Relaxed surfaces of OsIn5B6O18 (P-1)

Miller indices refer to the conventional cell with roughly a = 8.3 Å, b = 8.3 Å, c = 5.8 Å, alpha = 76.2°, beta = 76.2°, gamma = 120.0°. A slab's termination, or an adsorbate's site, needn't be the most stable one. Unless it was free, the lattice is the bulk crystal's, which may come from another functional.

A (-211) slab with O added as an adsorbate (18 B, 15 In, 55 O and 3 Os atoms, net moment 5 μB), relaxed in r2SCAN with the first 54 atoms held:
91
Lattice="8.9714 0 0 -1.2045 12.1931 0 0 0 21.7779" pbc="T T F"
O 7.212 0.302 6.042
O 0.839 4.293 6.005
O 7.382 7.647 5.962
O 3.376 8.363 5.968
O 0.922 11.82 6.01
O 4.895 3.63 6.1
O 3.737 10.643 6.614
O 2.966 2.312 6.672
O 7.494 2.57 6.73
Os 6.522 4.459 6.738
B 0.407 5.365 6.684
O 5.524 6.314 6.714
O 1.129 6.562 6.682
B 6.266 7.509 6.695
B 2.998 9.449 6.665
O -0.902 10.43 6.692
B 6.785 1.36 6.756
B 3.71 3.477 6.773
In 0.071 8.474 6.846
B -0.165 11.608 6.771
In 3.869 0.333 6.859
In 0.73 2.434 6.874
In 3.321 6.516 6.875
In 5.913 10.602 6.879
O 8.209 5.32 7.498
O 5.793 8.548 7.525
O 1.86 9.443 7.494
O 5.649 1.275 7.577
O 3.239 4.505 7.586
O 0.607 0.424 7.675
O 0.838 3.153 8.872
O 5.92 3.993 8.903
O 3.404 7.213 8.878
O -0.522 8.101 8.863
O 6.059 11.276 8.907
O 2.074 12.141 8.864
Os 0 0 9.639
B 2.865 1.003 9.63
B 5.506 5.06 9.634
O 1.535 5.959 9.628
In -0.602 6.097 9.639
B 2.261 7.133 9.644
In 5.178 8.124 9.608
B 8.046 9.172 9.625
O 4.156 10.038 9.595
In 1.969 10.156 9.625
O -0.209 10.347 9.599
B 4.902 11.19 9.648
O 7.976 1.846 9.679
In 5.798 2.037 9.653
O 3.611 2.155 9.682
B -0.279 3.021 9.653
In 2.589 4.069 9.67
O 6.232 6.234 9.65
O 5.698 0.055 10.409
O 1.705 0.926 10.367
O 8.291 4.092 10.409
O 4.362 4.986 10.396
O 6.925 9.053 10.393
O 1.855 8.159 10.469
O 7.178 11.79 11.607
O 2.001 3.666 11.743
O -0.433 6.887 11.709
O 4.549 7.704 11.673
O 2.119 10.996 11.652
O 5.92 2.765 11.78
In 1.872 1.609 12.396
In 7.711 3.739 12.429
In 4.472 5.695 12.395
B 4.099 8.773 12.439
In 7.074 9.778 12.386
In 3.916 11.88 12.417
B 7.948 0.611 12.507
B 1.518 4.72 12.546
O 2.265 5.922 12.503
B 7.379 6.855 12.535
O 0.313 9.646 12.502
O 4.87 9.92 12.549
B 1.014 10.867 12.505
O 8.692 1.786 12.587
B 4.785 2.764 12.612
O 6.659 5.653 12.553
Os 1.254 7.77 12.577
O 4.043 1.571 12.667
O 2.876 8.765 13.025
O 6.945 7.916 13.225
O 0.577 11.905 13.239
O 6.856 0.413 13.263
O 4.413 3.852 13.309
O 0.408 4.582 13.279
O 0.761 7.438 14.158

A (-211) slab (18 B, 15 In, 54 O and 3 Os atoms, net moment 7 μB), relaxed in r2SCAN with the first 54 atoms held:
90
Lattice="8.9714 0 0 -1.2045 12.1931 0 0 0 21.7779" pbc="T T F"
O 7.212 0.302 6.042
O 0.839 4.293 6.005
O 7.382 7.647 5.962
O 3.376 8.363 5.968
O 0.922 11.82 6.01
O 4.895 3.63 6.1
O 3.737 10.643 6.614
O 2.966 2.312 6.672
O 7.494 2.57 6.73
Os 6.522 4.459 6.738
B 0.407 5.365 6.684
O 5.524 6.314 6.714
O 1.129 6.562 6.682
B 6.266 7.509 6.695
B 2.998 9.449 6.665
O -0.902 10.43 6.692
B 6.785 1.36 6.756
B 3.71 3.477 6.773
In 0.071 8.474 6.846
B -0.165 11.608 6.771
In 3.869 0.333 6.859
In 0.73 2.434 6.874
In 3.321 6.516 6.875
In 5.913 10.602 6.879
O 8.209 5.32 7.498
O 5.793 8.548 7.525
O 1.86 9.443 7.494
O 5.649 1.275 7.577
O 3.239 4.505 7.586
O 0.607 0.424 7.675
O 0.838 3.153 8.872
O 5.92 3.993 8.903
O 3.404 7.213 8.878
O -0.522 8.101 8.863
O 6.059 11.276 8.907
O 2.074 12.141 8.864
Os 0 0 9.639
B 2.865 1.003 9.63
B 5.506 5.06 9.634
O 1.535 5.959 9.628
In -0.602 6.097 9.639
B 2.261 7.133 9.644
In 5.178 8.124 9.608
B 8.046 9.172 9.625
O 4.156 10.038 9.595
In 1.969 10.156 9.625
O -0.209 10.347 9.599
B 4.902 11.19 9.648
O 7.976 1.846 9.679
In 5.798 2.037 9.653
O 3.611 2.155 9.682
B -0.279 3.021 9.653
In 2.589 4.069 9.67
O 6.232 6.234 9.65
O 5.693 0.052 10.414
O 1.709 0.917 10.371
O 8.289 4.092 10.414
O 4.363 4.981 10.399
O 1.847 8.2 10.375
O 6.929 9.041 10.406
O 7.16 11.77 11.603
O 4.528 7.689 11.692
O 2.118 10.918 11.7
O 5.907 2.751 11.783
O 1.974 3.646 11.753
O -0.442 6.875 11.779
In 1.854 1.592 12.399
In 7.696 3.719 12.431
In 4.446 5.678 12.402
In 7.037 9.758 12.404
In 3.897 11.86 12.419
B 7.932 0.586 12.506
Os 1.245 7.735 12.54
B 4.058 8.716 12.505
O 0.273 9.624 12.549
B 0.982 10.834 12.522
O 8.67 1.764 12.586
B 4.769 2.745 12.612
B 1.501 4.684 12.583
O 6.639 5.632 12.595
O 2.244 5.879 12.563
B 7.361 6.829 12.594
O 4.802 9.881 12.607
O 4.03 1.551 12.664
O 2.872 8.563 13.178
O 0.556 11.893 13.237
O 6.844 0.376 13.267
O 4.392 3.831 13.31
O 0.385 4.547 13.315
O 6.928 7.9 13.273
